Relaxed point defects in Ag2Ga3MgNaZnS8 (P2)

Each is one defect in a periodic cell, named by the atoms that it adds and removes. Nearby atoms may have rearranged, and its site needn't be the most stable one. Unless it was free, the lattice is the bulk crystal's, which may come from another functional.

Mg in place of one S atom (Ag8Ga12Mg5Na4S31Zn4, charge +2), loosely relaxed in r2SCAN:
64
Lattice="0.0233 0 -11.538 0.0116 -10.5994 -5.769 -11.4209 0 -5.7855" pbc="T T T"
Ag -11.366 -8.065 -20.248
S -7.285 -9.247 -18.762
S -9.943 -6.636 -18.611
Ag -11.219 -10.497 -17.389
Ga -8.511 -7.961 -17.356
Ga -2.827 -7.909 -17.26
Ga -11.352 -5.338 -17.32
Ag -0.232 -10.207 -16.809
S -7.123 -6.572 -16.111
S -3.997 -9.229 -15.874
S -4.381 -4.055 -15.854
S -10.134 -4.017 -15.95
S -9.663 -9.19 -15.829
S -7.156 -1.341 -15.677
Ag -5.641 -7.889 -14.534
Ag -11.314 -7.797 -14.529
Mg -8.494 -5.229 -14.501
Zn -11.367 -2.63 -14.474
Zn -5.68 -2.626 -14.483
Mg -2.922 -5.433 -14.429
Ga -8.481 -0.03 -14.431
Mg -11.011 -10.573 -13.859
S -9.981 -1.246 -13.291
S -4.319 -1.224 -13.248
S -1.581 -9.254 -12.962
S -7.146 -9.156 -12.967
S -1.309 -4.184 -12.976
S -6.865 -4.082 -13.038
S -9.865 -6.582 -12.823
S -4.244 -6.653 -12.742
Ga -8.426 -7.947 -11.587
Ga -11.357 -5.321 -11.601
Na -8.483 -2.508 -11.556
Ga -2.807 -7.998 -11.537
Ga -5.67 -5.275 -11.522
Na -2.941 -2.604 -11.539
Ag -5.696 -0.012 -11.473
S -7.117 -6.588 -10.274
S -1.442 -6.582 -10.297
S -9.652 -9.216 -10.152
S -4.028 -9.253 -10.098
S -10.126 -4.106 -10.082
S -4.48 -4.104 -9.996
S -1.471 -1.318 -9.823
S -7.084 -1.221 -9.769
Ag -5.679 -7.969 -8.657
Ga -2.922 -10.554 -8.596
Mg -8.485 -5.336 -8.622
Mg -2.825 -5.287 -8.623
Zn -5.673 -2.599 -8.619
Ga -2.862 -0.009 -8.601
Ga -8.461 -0.054 -8.423
S -4.266 -1.253 -7.398
S -1.577 -9.16 -7.241
S -1.159 -4.073 -7.244
S -6.975 -3.998 -7.215
S -4.235 -6.595 -7.012
Na -8.801 -2.24 -6.038
Ga -5.701 -5.217 -5.786
Na -2.676 -2.433 -5.703
Ag -5.717 -0.079 -5.704
S -1.392 -6.606 -4.516
S -1.14 -1.107 -3.845
Zn -0.327 -3.111 -3.109

Mg in place of one S atom (Ag8Ga12Mg5Na4S31Zn4, charge +4), loosely relaxed in r2SCAN:
64
Lattice="0.0233 0 -11.538 0.0116 -10.5994 -5.769 -11.4209 0 -5.7855" pbc="T T T"
Mg -11.331 -7.731 -20.323
Ga -8.426 -10.437 -20.189
S -7.319 -8.883 -18.848
S -9.976 -6.598 -18.582
Ga -11.353 -5.138 -17.371
Ga -8.538 -7.891 -17.207
S -4.284 -9.124 -16.07
S -7.092 -6.436 -16.136
S -10.112 -3.945 -15.925
S -4.421 -3.876 -15.823
S -9.765 -8.953 -15.678
S -7.047 -1.049 -15.639
Ga -3.089 -10.454 -14.67
Zn -11.348 -2.556 -14.565
Mg -8.409 -5.088 -14.544
Mg -2.826 -5.145 -14.521
Ga -8.473 -10.4 -14.383
Ag -5.614 -7.702 -14.447
Zn -5.628 -2.363 -14.407
Ag -11.345 -7.537 -14.239
Ag -0.336 -10.526 -13.503
S -1.87 -8.724 -13.428
S -1.007 -4.037 -13.246
S -9.795 -1.275 -13.2
S -4.196 -1.015 -13.24
S -6.926 -3.823 -13.069
S -7.221 -9.037 -13.02
S -4.198 -6.365 -12.834
S -9.728 -6.253 -12.706
Ga -5.68 -5.053 -11.66
Na -2.733 -2.555 -11.702
Ag -5.916 -0.013 -11.688
Ag -5.69 -10.517 -11.605
Ga -2.821 -7.743 -11.579
Ga -8.449 -7.894 -11.548
Na -8.762 -3.008 -11.257
Ag -10.821 -0.279 -11.028
S -7.089 -6.454 -10.398
S -3.993 -9.118 -10.253
S -1.392 -6.44 -10.336
S -4.502 -3.845 -10.181
S -9.776 -9.051 -10.085
S -7.317 -1.161 -9.965
S -1.421 -1.081 -9.899
Ag -5.478 -7.739 -8.812
Mg -2.971 -5.137 -8.84
Zn -5.774 -2.422 -8.803
Ga -2.824 -10.383 -8.726
Mg -7.802 -6.072 -8.109
S -4.342 -1.106 -7.572
S -1.315 -3.93 -7.432
S -1.579 -9.023 -7.285
S -6.825 -4.022 -7.339
S -9.862 -1.029 -7.313
S -4.198 -6.437 -7.065
Ga -0.429 -5.715 -6.516
Ga -2.954 -7.948 -5.855
Ag -0.042 -10.426 -5.803
Ga -5.597 -5.079 -5.777
Na -8.377 -2.529 -5.819
Na -2.864 -2.388 -5.83
S -1.408 -6.559 -4.657
S -1.378 -1.131 -4.072
Zn -0.176 -2.037 -2.428

Mg in place of one S atom (Ag8Ga12Mg5Na4S31Zn4, charge -2), loosely relaxed in r2SCAN:
64
Lattice="0.0233 0 -11.538 0.0116 -10.5994 -5.769 -11.4209 0 -5.7855" pbc="T T T"
Ag -10.381 -8.787 -21.173
Ga -9.084 -10.34 -19.75
S -7.223 -9.221 -18.538
S -9.991 -6.679 -18.538
Na -8.421 -2.915 -17.4
Ga -2.794 -7.958 -17.273
Ga -8.509 -7.911 -17.256
Ga -11.391 -5.3 -17.32
Ag -0.093 -10.426 -17.235
S -7.145 -6.492 -16
S -9.783 -9.209 -15.874
S -4.418 -4.061 -15.888
S -4.035 -9.147 -15.793
S -10.265 -3.988 -15.844
S -7.379 -1.17 -15.615
Zn -5.729 -2.496 -14.598
Mg -2.734 -5.35 -14.51
Ga -8.526 -10.509 -14.447
Ag -11.384 -7.907 -14.401
Mg -8.515 -5.046 -14.443
Ga -2.798 -10.485 -14.331
Ag -5.756 -7.922 -14.295
S -4.368 -1.131 -13.359
S -6.761 -3.97 -13.112
S -1.493 -9.1 -13.039
S -10.022 -6.288 -12.989
S -1.218 -4.07 -13.023
S -7.565 -9.086 -12.888
S -4.132 -6.546 -12.858
S -9.966 -1.621 -12.934
Na -2.773 -2.363 -11.681
Ga -2.791 -7.96 -11.6
Ga -5.508 -5.145 -11.539
Ag -5.836 -10.544 -11.446
Ag -5.585 -0.002 -11.435
Ga -9.055 -7.635 -11.329
Na -8.359 -2.84 -11.325
Mg -8.913 -10.449 -11.211
S -7.068 -6.449 -10.501
S -1.462 -6.587 -10.278
S -4.106 -9.104 -10.141
S -4.267 -3.864 -10.065
S -10.25 -4.13 -9.982
S -7.065 -1.198 -9.784
S -1.446 -1.217 -9.759
Mg -8.611 -5.618 -8.772
Ga -2.905 -10.477 -8.718
Ag -6.01 -7.883 -8.721
Mg -2.876 -5.302 -8.657
Zn -5.603 -2.55 -8.618
Zn -0.057 -2.576 -8.546
S -6.845 -4.239 -7.43
S -9.9 -1.26 -7.415
S -4.343 -1.067 -7.378
S -1.677 -9.184 -7.261
S -1.383 -4.026 -7.209
S -4.252 -6.668 -7.029
Ag -0.014 -0.027 -5.865
Ga -5.666 -5.306 -5.81
Ga -0.062 -5.206 -5.798
Na -2.848 -2.396 -5.717
S -1.328 -6.697 -4.52
S -1.351 -1.134 -3.994
Zn 0.006 -2.599 -2.83

Mg in place of one S atom (Ag8Ga12Mg5Na4S31Zn4, charge -4), relaxed in r2SCAN:
64
Lattice="0.0233 0 -11.538 0.0116 -10.5994 -5.769 -11.4209 0 -5.7855" pbc="T T T"
Ag -11.368 -10.431 -22.953
Ga -8.523 -10.593 -20.186
S -7.22 -9.368 -18.689
S -9.744 -6.839 -18.25
Ag -11.246 -10.11 -17.825
Ga -11.284 -5.008 -17.41
Ga -5.74 -5.345 -17.319
Ga -2.981 -8.091 -17.227
Ga -8.407 -8.172 -17.133
S -7.01 -6.724 -15.96
S -4.205 -9.446 -15.863
S -4.654 -4.057 -15.881
S -9.68 -9.384 -15.758
S -7.154 -1.243 -15.687
S -9.993 -4.077 -15.588
Mg -2.985 -5.353 -14.629
Ag -11.392 -7.98 -14.376
Mg -8.423 -5.384 -14.364
Zn -5.759 -2.558 -14.426
Ag -5.533 -8.004 -14.293
S -1.716 -3.429 -14.265
S -4.248 -1.266 -13.272
S -1.698 -8.934 -13.228
S -9.924 -1.252 -13.187
S -7.231 -9.315 -12.944
S -9.831 -6.66 -12.858
S -6.939 -3.987 -12.938
S -4.186 -6.521 -12.762
Na -2.453 -2.749 -11.795
Ga -8.506 -7.983 -11.619
Ga -5.628 -5.206 -11.552
Ga -2.794 -7.997 -11.484
Ag -5.763 -0.334 -11.512
Ga -11.358 -4.899 -11.367
Na -8.916 -2.905 -11.225
S -7.092 -6.559 -10.384
S -1.435 -6.673 -10.251
S -4.253 -9.081 -10.107
S -4.358 -4.022 -10.104
S -9.706 -9.085 -10.024
S -7.159 -1.435 -9.753
S -1.369 -1.214 -9.843
Zn -11.197 -1.854 -9.584
Ag -10.74 -6.823 -9.315
Ga -2.965 -10.447 -8.707
Mg -2.854 -5.417 -8.686
Mg -10.929 -4.209 -8.675
Ag -5.901 -7.862 -8.608
Zn -5.575 -2.637 -8.604
Zn 0.011 -2.632 -8.599
Ga -2.826 -0.002 -8.609
Mg -8.459 -5.65 -8.456
Ga -8.53 -0.104 -8.523
S -1.382 -4.056 -7.412
S -10.174 -1.12 -7.406
S -6.904 -4.151 -7.295
S -4.126 -1.367 -7.347
S -1.747 -9.227 -7.177
S -4.331 -6.664 -7.021
Na -8.67 -2.661 -5.855
Ag -5.596 -0.128 -5.772
Na -2.574 -2.676 -5.405
S -1.691 -6.681 -4.605
S -1.47 -0.439 -4.449

Mg in place of one S atom (Ag8Ga12Mg5Na4S31Zn4, charge +3, atomic moments summing to 0.7 μB), loosely relaxed in r2SCAN:
64
Lattice="0.0233 0 -11.538 0.0116 -10.5994 -5.769 -11.4209 0 -5.7855" pbc="T T T"
Mg -11.378 -7.721 -20.352
Ga -8.417 -10.406 -20.207
S -7.297 -8.867 -18.851
S -9.985 -6.606 -18.59
Ga -11.356 -5.139 -17.37
Ga -8.534 -7.888 -17.215
S -4.283 -9.112 -16.082
S -7.105 -6.421 -16.143
S -10.129 -3.96 -15.897
S -4.443 -3.88 -15.815
S -9.738 -8.964 -15.681
S -7.045 -1.036 -15.653
Ga -3.086 -10.431 -14.676
Zn -11.382 -2.551 -14.553
Ag -5.647 -7.72 -14.462
Mg -2.82 -5.153 -14.528
Mg -8.438 -5.14 -14.486
Ga -8.442 -10.421 -14.395
Zn -5.663 -2.381 -14.409
Ag -11.376 -7.632 -14.3
Ag -0.315 -10.556 -13.492
S -1.863 -8.766 -13.384
S -4.216 -1.049 -13.253
S -1.023 -4.009 -13.221
S -9.746 -1.266 -13.22
S -6.921 -3.83 -13.057
S -7.227 -9.053 -13.009
S -4.214 -6.375 -12.853
S -9.703 -6.169 -12.626
Na -2.722 -2.516 -11.675
Ag -5.904 -0.026 -11.678
Ag -5.668 -10.513 -11.606
Ag -11.364 -10.425 -11.598
Ga -8.48 -7.821 -11.6
Ga -2.842 -7.727 -11.576
Ga -5.669 -5.057 -11.647
Na -8.86 -3.122 -11.298
Ag -10.758 -0.315 -11.039
S -7.03 -6.49 -10.391
S -1.416 -6.418 -10.353
S -3.98 -9.131 -10.24
S -4.473 -3.851 -10.176
S -9.755 -9.012 -10.084
S -7.358 -1.211 -10.017
S -1.398 -1.022 -9.912
Ag -5.421 -7.723 -8.783
Mg -2.88 -5.032 -8.769
Zn -5.788 -2.435 -8.847
Ga -2.82 -10.4 -8.696
Mg -7.794 -6.098 -8.122
S -4.376 -1.097 -7.618
S -6.827 -4.033 -7.356
S -1.321 -3.747 -7.338
S -9.816 -1.072 -7.324
S -1.594 -9.103 -7.236
S -4.155 -6.411 -7.059
Ga -0.633 -5.84 -6.753
Ga -2.898 -7.913 -5.81
Ga -5.588 -5.084 -5.792
Na -8.371 -2.577 -5.782
Na -2.943 -2.299 -5.782
S -1.441 -6.512 -4.602
S -1.35 -1.108 -4.068
Zn -0.167 -2.034 -2.424

Mg in place of one S atom (Ag8Ga12Mg5Na4S31Zn4, charge -1, atomic moments summing to 0.5 μB), loosely relaxed in r2SCAN:
64
Lattice="0.0233 0 -11.538 0.0116 -10.5994 -5.769 -11.4209 0 -5.7855" pbc="T T T"
Ag -10.292 -8.721 -21.194
Ga -9.076 -10.455 -19.858
S -7.319 -9.269 -18.612
S -9.998 -6.687 -18.581
Ga -2.793 -7.953 -17.27
Ga -8.536 -7.929 -17.288
Ag -5.633 -10.595 -17.235
Ag -0.107 -10.494 -17.225
S -7.157 -6.518 -16.035
S -9.804 -9.186 -15.869
S -4.406 -4.08 -15.879
S -10.274 -3.995 -15.873
S -4.04 -9.172 -15.822
S -7.355 -1.194 -15.599
Zn -5.679 -2.514 -14.578
Ga -8.533 -10.474 -14.455
Mg -2.743 -5.37 -14.483
Mg -8.515 -5.054 -14.496
Ag -11.37 -7.859 -14.388
Ag -5.728 -7.913 -14.362
Ga -2.803 -10.468 -14.323
S -4.346 -1.138 -13.326
S -6.785 -3.98 -13.119
S -1.509 -9.074 -13.037
S -10.005 -6.242 -12.983
S -1.231 -4.065 -13.015
S -7.508 -9.076 -12.903
S -10.001 -1.6 -12.929
S -4.174 -6.563 -12.823
Ag -0.026 -10.593 -11.631
Ga -2.807 -7.975 -11.573
Ga 0.015 -5.314 -11.557
Ga -5.567 -5.164 -11.569
Na -2.794 -2.393 -11.616
Ag -5.792 -10.565 -11.436
Ga -8.968 -7.62 -11.43
Na -8.374 -2.82 -11.347
Mg -8.827 -10.416 -11.208
S -7.092 -6.458 -10.45
S -1.463 -6.591 -10.284
S -4.093 -9.128 -10.101
S -4.345 -3.928 -10.072
S -10.244 -4.103 -9.966
S -7.095 -1.187 -9.783
S -1.418 -1.189 -9.742
Ga -2.87 -10.49 -8.678
Ag -5.973 -7.926 -8.697
Mg -8.588 -5.506 -8.716
Mg -2.887 -5.318 -8.66
Zn -5.626 -2.543 -8.631
Zn -0.064 -2.604 -8.543
S -6.842 -4.206 -7.399
S -9.915 -1.178 -7.364
S -4.334 -1.09 -7.396
S -1.636 -9.163 -7.239
S -1.39 -4.037 -7.205
S -4.261 -6.678 -7.032
Na -8.466 -2.883 -5.87
Ga -5.66 -5.313 -5.804
Ga -0.067 -5.197 -5.771
Na -2.839 -2.391 -5.701
S -1.315 -6.711 -4.504
S -1.329 -1.128 -3.977
Zn 0.001 -2.586 -2.796

Mg in place of one S atom (Ag8Ga12Mg5Na4S31Zn4, charge -3, atomic moments summing to 0.5 μB), relaxed in r2SCAN:
64
Lattice="0.0233 0 -11.538 0.0116 -10.5994 -5.769 -11.4209 0 -5.7855" pbc="T T T"
S -7.22 -9.362 -18.691
S -9.743 -6.836 -18.224
Ag -11.216 -10.083 -17.831
Ga -2.902 -8.049 -17.256
Ga -5.75 -5.343 -17.332
Ga -11.303 -5.052 -17.338
Na -8.612 -2.715 -17.342
Ga -8.393 -8.171 -17.12
S -7.007 -6.718 -15.951
S -4.15 -9.381 -15.89
S -4.668 -4.044 -15.892
S -9.694 -9.38 -15.758
S -7.145 -1.235 -15.682
S -10.026 -4.094 -15.567
Mg -3.004 -5.355 -14.685
Ga -2.799 -10.579 -14.406
Ag -11.344 -7.948 -14.356
Zn -5.767 -2.549 -14.409
Ga -8.531 -0.007 -14.403
Ag -5.524 -8.009 -14.29
Mg -8.433 -5.388 -14.341
S -1.717 -3.415 -14.26
S -4.233 -1.243 -13.294
S -1.67 -8.923 -13.237
S -9.926 -1.265 -13.17
S -7.245 -9.334 -12.972
S -6.953 -3.974 -12.927
S -9.85 -6.632 -12.8
S -4.163 -6.495 -12.786
Na -2.495 -2.732 -11.773
Ga -8.506 -8.001 -11.627
Ga -5.634 -5.207 -11.564
Ag -11.381 -10.503 -11.505
Ga -2.772 -7.956 -11.514
Ag -5.716 -0.288 -11.508
Ga -11.35 -4.807 -11.402
Na -8.947 -2.916 -11.203
S -7.069 -6.602 -10.401
S -1.409 -6.656 -10.238
S -9.711 -9.159 -10.072
S -4.227 -9.05 -10.133
S -4.364 -4.025 -10.117
S -1.357 -1.206 -9.863
S -7.164 -1.441 -9.805
Ag -10.732 -6.959 -9.276
Ga -2.972 -10.411 -8.734
Mg -2.857 -5.394 -8.691
Ag -5.876 -7.858 -8.586
Zn -5.583 -2.637 -8.633
Zn 0 -2.611 -8.596
Ga -8.514 -0.108 -8.578
Mg -8.437 -5.719 -8.476
Mg -11.002 -4.401 -8.51
S -10.12 -1.247 -7.459
S -1.407 -4.017 -7.403
S -4.156 -1.32 -7.395
S -6.913 -4.163 -7.327
S -1.704 -9.221 -7.21
S -4.302 -6.647 -7.014
Ag -5.59 -0.103 -5.763
Na -2.669 -2.62 -5.464
S -1.599 -6.613 -4.629
S -1.464 -0.438 -4.479
Zn -0.088 -1.867 -3.455

Mg in place of one Ag atom (Ag7Ga12Mg5Na4S32Zn4, charge +1), loosely relaxed in r2SCAN:
64
Lattice="0.0233 0 -11.538 0.0116 -10.5994 -5.769 -11.4209 0 -5.7855" pbc="T T T"
Ga -8.534 -10.581 -20.204
S -7.334 -9.206 -18.78
S -9.942 -6.592 -18.571
Ga -8.547 -7.968 -17.327
Ga -2.831 -7.931 -17.289
Ga -11.395 -5.269 -17.326
S -7.143 -6.594 -16.091
S -9.777 -9.188 -15.869
S -4.066 -9.186 -15.886
S -10.168 -4.055 -15.853
S -4.468 -4.065 -15.821
S -7.102 -1.202 -15.637
Ga -2.824 -10.514 -14.455
Mg -8.534 -5.292 -14.455
Zn -11.385 -2.569 -14.47
Ga -8.555 -10.512 -14.412
Ag -5.692 -7.904 -14.427
Ag 0.018 -7.918 -14.426
Mg -2.835 -5.288 -14.421
Zn -5.689 -2.562 -14.431
S -10.013 -1.195 -13.26
S -4.287 -1.196 -13.225
S -7.31 -9.194 -12.979
S -1.597 -9.201 -12.992
S -6.905 -4.07 -13.048
S -1.202 -4.056 -13.017
S -9.953 -6.557 -12.799
S -4.223 -6.592 -12.782
Ga -8.543 -7.93 -11.579
Ga -5.691 -5.267 -11.552
Ga -11.408 -5.219 -11.556
Na -8.556 -2.557 -11.566
Ga -2.826 -7.97 -11.543
Na -2.873 -2.574 -11.518
Ag -5.738 -0.017 -11.525
S -7.157 -6.597 -10.311
S -1.427 -6.596 -10.3
S -9.813 -9.213 -10.168
S -4.045 -9.198 -10.086
S -4.491 -4.078 -10.039
S -10.193 -4.043 -10.038
S -1.332 -1.13 -9.925
S -7.161 -1.207 -9.818
Ga -2.853 -10.584 -8.662
Ag -5.703 -7.936 -8.655
Mg -8.553 -5.308 -8.67
Mg -2.838 -5.306 -8.668
Zn -5.702 -2.557 -8.664
Ag 0.011 -7.916 -8.639
S -4.249 -1.2 -7.514
S -10.075 -1.125 -7.404
S -6.908 -4.08 -7.292
S -1.197 -4.045 -7.297
S -1.59 -9.222 -7.163
S -4.233 -6.592 -7.023
Mg 0.009 -10.504 -5.77
Ga -5.701 -5.265 -5.779
Na -8.528 -2.57 -5.821
Na -2.846 -2.562 -5.78
Ag -5.661 -0.021 -5.777
Ag 0.012 -0.005 -5.749
S -1.44 -6.563 -4.533
S -1.402 -1.211 -4.064
Zn -0.01 -2.573 -2.859

Zn in place of one S atom (Ag8Ga12Mg4Na4S31Zn5, charge +2), relaxed in r2SCAN:
64
Lattice="0.0233 0 -11.538 0.0116 -10.5994 -5.769 -11.4209 0 -5.7855" pbc="T T T"
Ag -11.364 -8.046 -20.244
S -7.251 -9.24 -18.781
S -9.932 -6.621 -18.625
Ag -11.263 -10.554 -17.413
Ga -8.457 -7.918 -17.399
Ga -2.844 -7.91 -17.266
Ga -11.352 -5.348 -17.309
Ag -0.179 -10.286 -16.96
S -7.094 -6.565 -16.104
S -10.13 -4.008 -15.96
S -4.019 -9.232 -15.874
S -9.681 -9.135 -15.934
S -4.359 -4.036 -15.851
S -7.15 -1.335 -15.678
Ag -11.334 -7.967 -14.467
Ag -5.654 -7.911 -14.492
Mg -8.503 -5.232 -14.509
Zn -11.358 -2.626 -14.471
Zn -5.669 -2.618 -14.481
Ga -2.84 -10.598 -14.393
Mg -2.924 -5.446 -14.428
Ga -8.474 -0.021 -14.432
Ga -8.508 -10.44 -14.347
S -9.955 -1.26 -13.284
S -4.324 -1.22 -13.226
S -6.855 -4.097 -13.057
S -1.58 -9.251 -12.967
S -7.213 -9.167 -12.951
S -1.317 -4.199 -12.969
S -9.891 -6.58 -12.834
S -4.244 -6.664 -12.729
Ga -8.481 -7.927 -11.566
Ga -11.383 -5.32 -11.606
Na -8.47 -2.552 -11.571
Ga -2.788 -7.996 -11.521
Ga -5.673 -5.278 -11.523
Na -2.925 -2.596 -11.524
Ag -5.749 -0.041 -11.434
S -7.125 -6.591 -10.274
S -1.415 -6.604 -10.262
S -4.014 -9.275 -10.105
S -9.679 -9.23 -10.142
S -10.139 -4.109 -10.085
S -4.507 -4.083 -9.995
S -1.438 -1.297 -9.827
S -7.183 -1.228 -9.725
Ag -5.645 -7.964 -8.679
Ga -2.915 -10.544 -8.56
Mg -8.482 -5.317 -8.627
Mg -2.828 -5.269 -8.634
Zn -5.702 -2.581 -8.591
Zn -10.879 -0.199 -8.001
S -4.257 -1.248 -7.415
S -1.6 -9.167 -7.21
S -1.172 -4.051 -7.24
S -6.984 -3.987 -7.194
S -4.238 -6.576 -7.02
Na -8.809 -2.18 -6.05
Ga -5.683 -5.199 -5.778
Na -2.654 -2.377 -5.679
Ag -5.71 -0.089 -5.724
S -1.403 -6.612 -4.519
S -1.077 -1.058 -3.761
Zn -0.328 -3.112 -3.091

Zn in place of one S atom (Ag8Ga12Mg4Na4S31Zn5, charge +4), loosely relaxed in r2SCAN:
64
Lattice="0.0233 0 -11.538 0.0116 -10.5994 -5.769 -11.4209 0 -5.7855" pbc="T T T"
Ag -11.368 -8.09 -20.256
S -7.283 -9.268 -18.711
S -9.974 -6.619 -18.64
Ga -8.469 -7.832 -17.474
Ga -11.365 -5.317 -17.306
Ag -5.801 -10.565 -17.049
Ag -0.254 -10.211 -16.765
S -7.089 -6.608 -16.096
S -10.122 -4.008 -15.966
S -3.973 -9.215 -15.875
S -4.352 -4.067 -15.817
S -9.544 -9.077 -15.721
S -7.159 -1.402 -15.62
Ga -7.751 -10.073 -14.723
Ag -5.768 -8.092 -14.451
Mg -8.474 -5.202 -14.535
Zn -11.343 -2.643 -14.458
Mg -2.916 -5.49 -14.419
Zn -5.65 -2.659 -14.425
Ga -8.466 -0.039 -14.424
S -9.933 -1.282 -13.266
S -6.829 -4.151 -13.054
S -4.423 -1.199 -13.129
S -1.604 -9.246 -12.96
S -1.344 -4.208 -12.959
S -4.281 -6.733 -12.764
S -9.803 -6.509 -12.77
S -7.151 -9.33 -12.741
Ag -11.393 -0.047 -11.778
Na -8.478 -2.653 -11.64
Ga -2.852 -8.034 -11.523
Ga -8.475 -7.919 -11.516
Ga -11.358 -5.282 -11.541
Ga -5.656 -5.323 -11.524
Na -2.913 -2.578 -11.536
S -1.439 -6.62 -10.308
S -7.105 -6.607 -10.248
S -9.654 -9.254 -10.131
S -4.047 -9.246 -10.031
S -10.124 -4.066 -10.032
S -4.457 -4.119 -10.033
S -1.45 -1.346 -9.789
S -7.216 -1.41 -9.731
Zn -0.064 -9.932 -9.145
Ag -5.705 -7.96 -8.603
Mg -8.469 -5.326 -8.626
Mg -2.817 -5.276 -8.64
Zn -5.61 -2.686 -8.591
Ga -2.842 -0.03 -8.621
Ga -3.03 -10.575 -8.497
Ag -0.089 -7.454 -8.45
S -4.314 -1.214 -7.44
S -1.533 -9.275 -7.202
S -6.931 -4.05 -7.193
S -1.134 -4.094 -7.245
S -4.202 -6.604 -7.03
Na -8.691 -2.283 -6.041
Ga -5.63 -5.239 -5.761
Na -2.742 -2.485 -5.784
Ga -2.819 -7.892 -5.745
Ag -5.562 -0.264 -5.53
S -1.362 -6.624 -4.512
S -1.261 -1.168 -3.833
Zn -0.318 -3.118 -3.036

Zn in place of one S atom (Ag8Ga12Mg4Na4S31Zn5, charge -2), relaxed in r2SCAN:
64
Lattice="0.0233 0 -11.538 0.0116 -10.5994 -5.769 -11.4209 0 -5.7855" pbc="T T T"
Zn -9.821 -9.277 -21.53
Ga -8.569 -10.57 -20.074
S -7.172 -9.281 -18.553
S -9.933 -6.73 -18.634
Ga -11.327 -5.338 -17.401
Ga -8.489 -7.969 -17.305
Ag -0.186 -10.341 -17.167
S -7.141 -6.513 -16.061
S -10.17 -4.021 -15.958
S -9.765 -9.181 -15.876
S -4.409 -4.049 -15.864
S -3.958 -9.155 -15.837
S -7.097 -1.314 -15.537
Ag -0.657 -8.526 -15.141
Ag -5.649 -7.878 -14.473
Mg -8.492 -5.087 -14.493
Ga -2.805 -10.596 -14.365
Ga -8.544 -10.49 -14.383
Ag -11.3 -7.809 -14.394
Mg -2.816 -5.267 -14.434
Zn -11.355 -2.561 -14.443
Zn -5.583 -2.555 -14.445
S -4.236 -1.162 -13.22
S -7.298 -9.106 -13.062
S -6.749 -4.062 -13.067
S -1.137 -4.09 -13.075
S -9.872 -1.516 -13.092
S -1.556 -9.256 -12.916
S -9.875 -6.345 -12.903
S -4.165 -6.566 -12.787
Ga -11.352 -5.173 -11.609
Na -2.8 -2.625 -11.639
Ag -11.282 -0.131 -11.574
Ag -5.892 -10.589 -11.486
Ga -8.68 -7.958 -11.536
Ga -2.823 -7.99 -11.541
Ga -5.61 -5.236 -11.492
Na -8.401 -2.808 -11.441
Ag -5.599 -0.084 -11.352
S -7.103 -6.504 -10.359
S -1.411 -6.585 -10.325
S -4.14 -9.166 -10.131
S -10.2 -4.073 -9.971
S -4.391 -3.996 -10.016
S -1.509 -1.365 -9.81
S -7.17 -1.257 -9.779
Ga -2.883 -10.496 -8.71
Ag -5.877 -7.93 -8.665
Mg -8.536 -5.39 -8.667
Mg -2.797 -5.293 -8.668
Zn -5.672 -2.555 -8.621
Zn -11.382 -2.477 -8.621
S -4.356 -1.129 -7.407
S -10.108 -1.007 -7.383
S -1.672 -9.09 -7.343
S -6.937 -4.067 -7.281
S -1.207 -4.025 -7.303
S -4.296 -6.575 -7.077
Na -8.549 -2.44 -5.855
Ga -2.846 -7.904 -5.826
Ga -5.697 -5.245 -5.789
Na -2.817 -2.518 -5.815
S -1.54 -6.394 -4.644
S -1.418 -1.181 -4.069

Zn in place of one S atom (Ag8Ga12Mg4Na4S31Zn5, charge -4), relaxed in r2SCAN:
64
Lattice="0.0233 0 -11.538 0.0116 -10.5994 -5.769 -11.4209 0 -5.7855" pbc="T T T"
Zn -10.481 -10.292 -21.655
S -9.733 -6.837 -18.702
S -7.166 -9.422 -18.645
Ga -11.228 -4.86 -17.586
Ga -8.42 -8.046 -17.35
Ga -2.904 -7.963 -17.309
Na -8.687 -2.477 -17.241
S -7.12 -6.603 -16.04
S -9.703 -9.189 -15.871
S -4.471 -4.133 -15.894
S -4.08 -9.181 -15.789
S -7.099 -1.269 -15.522
S -9.998 -3.878 -15.413
Mg -2.882 -5.456 -14.555
Zn -5.617 -2.608 -14.457
Ga -2.763 -10.404 -14.263
Mg -8.449 -5.258 -14.304
Ga -8.721 -0.186 -14.258
Ag -5.808 -7.965 -14.235
Zn -11.27 -2.561 -14.068
S -1.683 -3.839 -13.378
S -4.196 -1.251 -13.28
S -7.556 -9.28 -12.981
S -1.593 -8.881 -13.038
S -6.746 -4.028 -13.028
S -10.028 -6.567 -12.921
S -4.255 -6.552 -12.765
S -9.889 -1.379 -12.676
Ag -11.083 -10.171 -12.517
Ag 0.001 -10.258 -11.73
Ag -5.919 -10.589 -11.555
Ga -9.342 -8.467 -11.576
Ga -2.854 -7.867 -11.468
Na -2.533 -2.249 -11.46
Ag -5.49 -0.114 -11.492
Ga -5.526 -5.118 -11.434
Na -8.431 -2.986 -11.302
S -7.078 -6.314 -10.373
S -1.509 -6.47 -10.31
S -4.239 -9.14 -10.18
S -10.36 -4.241 -10.023
S -4.234 -3.852 -10.014
S -7.004 -1.299 -9.897
S -1.154 -0.989 -9.555
Ag -9.121 -8.219 -9.13
Ga -3.001 -10.503 -8.813
Ag -6.055 -7.912 -8.762
Ag -0.048 -7.87 -8.787
Ga -8.518 -0.064 -8.771
Mg -8.524 -5.332 -8.666
Mg -2.837 -5.333 -8.629
Zn -5.59 -2.544 -8.599
S -9.964 -1.534 -7.837
S -1.838 -9.146 -7.363
S -4.271 -1.09 -7.382
S -1.329 -4.067 -7.159
S -6.944 -3.978 -7.244
S -4.349 -6.632 -7.056
Ga -0.053 -5.397 -5.824
Ga -5.77 -5.277 -5.809
Na -2.886 -2.518 -5.686
S -1.426 -6.78 -4.558
S -1.423 -0.929 -4.246
Zn -0.294 -2.617 -3.136
